Relaxed structures from a DFT study of the aqueous cleavage of the Si-Ge bond of Si(GeH3)(OH)2-GeH3 (a cluster model of SiGe) by HF; 3 further explicit waters

They can include metastable forms and fragments. Learned potentials proposed many of the starting structures.

The reactants' complex (1 F, 2 Ge, 15 H, 5 O and 1 Si atoms, singlet), relaxed in B3LYP-D4 in a continuum of water:
24
pbc="F F F"
O -0.09 0.998 -0.462
Si -0.925 0.167 0.696
O -0.512 -1.442 0.454
Ge -0.201 0.841 2.884
Ge -3.255 0.498 0.261
F 3.272 -1.237 -0.987
O 2.517 1.181 0.011
O 1.133 -2.061 -1.643
O -0.044 -0.059 -3.033
H 0.895 1.109 -0.307
H 2.332 -1.614 -1.283
H -0.782 -0.087 3.972
H 1.34 0.791 2.981
H -0.654 2.283 3.195
H -3.592 0.139 -1.202
H -3.655 1.967 0.508
H -4.107 -0.394 1.187
H -0.892 -2.127 1.026
H 2.875 0.318 -0.299
H 2.622 1.165 0.976
H 0.547 -1.963 -0.853
H 0.76 -1.399 -2.286
H -0.112 0.448 -2.191
H 0.526 0.475 -3.607

The products' complex (1 F, 2 Ge, 15 H, 5 O and 1 Si atoms, singlet), relaxed in B3LYP-D4 in a continuum of water:
24
pbc="F F F"
O -1.141 0.252 0.651
Si -0.515 1.755 0.511
O -0.737 2.294 -1.005
Ge 1.72 1.95 1.313
Ge 1.562 -1.88 -0.544
F -1.416 2.759 1.426
O -0.826 0.59 -3.04
O -2.275 -1.113 -1.466
O -0.467 -1.253 2.726
H 1.345 -0.644 -1.43
H -0.719 1.665 -1.785
H 2.719 1.472 0.245
H 1.92 1.109 2.588
H 2.029 3.424 1.646
H 2.693 -2.742 -1.137
H 0.269 -2.709 -0.479
H 1.959 -1.432 0.873
H -3.223 -0.914 -1.496
H 0.042 0.177 -3.172
H -1.37 -0.103 -2.587
H -1.945 -0.666 -0.653
H -0.901 -0.324 1.434
H -1.092 -1.978 2.882
H 0.369 -1.691 2.497

An intermediate (1 F, 2 Ge, 15 H, 5 O and 1 Si atoms, singlet), relaxed in B3LYP-D4 in a continuum of water:
24
pbc="F F F"
O -1.03 -1.236 0.422
Si -0.956 -0.048 -0.827
O 0.53 -0.774 -1.486
Ge 0.204 2.005 -0.357
Ge -2.26 -0.426 -2.815
F -2.411 0.715 -0.116
O 2.683 -1.025 0.039
O 1.042 -1.389 1.938
O 0.968 0.792 3.33
H -1.821 -1.138 0.976
H 3.136 -0.169 0.096
H -0.017 2.462 1.114
H -0.331 3.181 -1.214
H 1.74 1.986 -0.569
H -3.688 -0.952 -2.513
H -2.465 0.888 -3.613
H -1.627 -1.43 -3.815
H 0.404 -1.638 -1.909
H 1.932 -0.886 -0.615
H 1.804 -1.245 1.247
H 0.187 -1.378 1.369
H 1.008 -0.55 2.52
H 0.334 0.767 4.066
H 0.634 1.485 2.733

An intermediate (1 F, 2 Ge, 15 H, 5 O and 1 Si atoms, singlet), relaxed in B3LYP-D4 in a continuum of water:
24
pbc="F F F"
O -1.244 0.308 1.208
Si -1.048 1.454 0.076
O 0.053 1.048 -1.084
Ge -3.172 2.061 -0.797
Ge 0.146 -2.53 -1.426
F -0.328 2.748 0.743
O 2.759 0.852 -0.544
O 0.804 -0.756 2.657
O 2.319 -1.41 0.592
H -0.49 -0.07 1.728
H 1.21 -0.115 3.264
H -3.013 3.232 -1.784
H -4.12 2.482 0.34
H -3.78 0.858 -1.541
H -0.484 -1.311 -2.26
H 0.343 -3.482 -2.68
H -1.249 -3.12 -0.95
H -0.084 0.196 -1.555
H 1.826 1.075 -0.77
H 2.561 -0.504 0.166
H 0.528 -1.502 3.216
H 1.787 -1.194 1.42
H 3.052 1.548 0.065
H 1.624 -1.867 -0.083
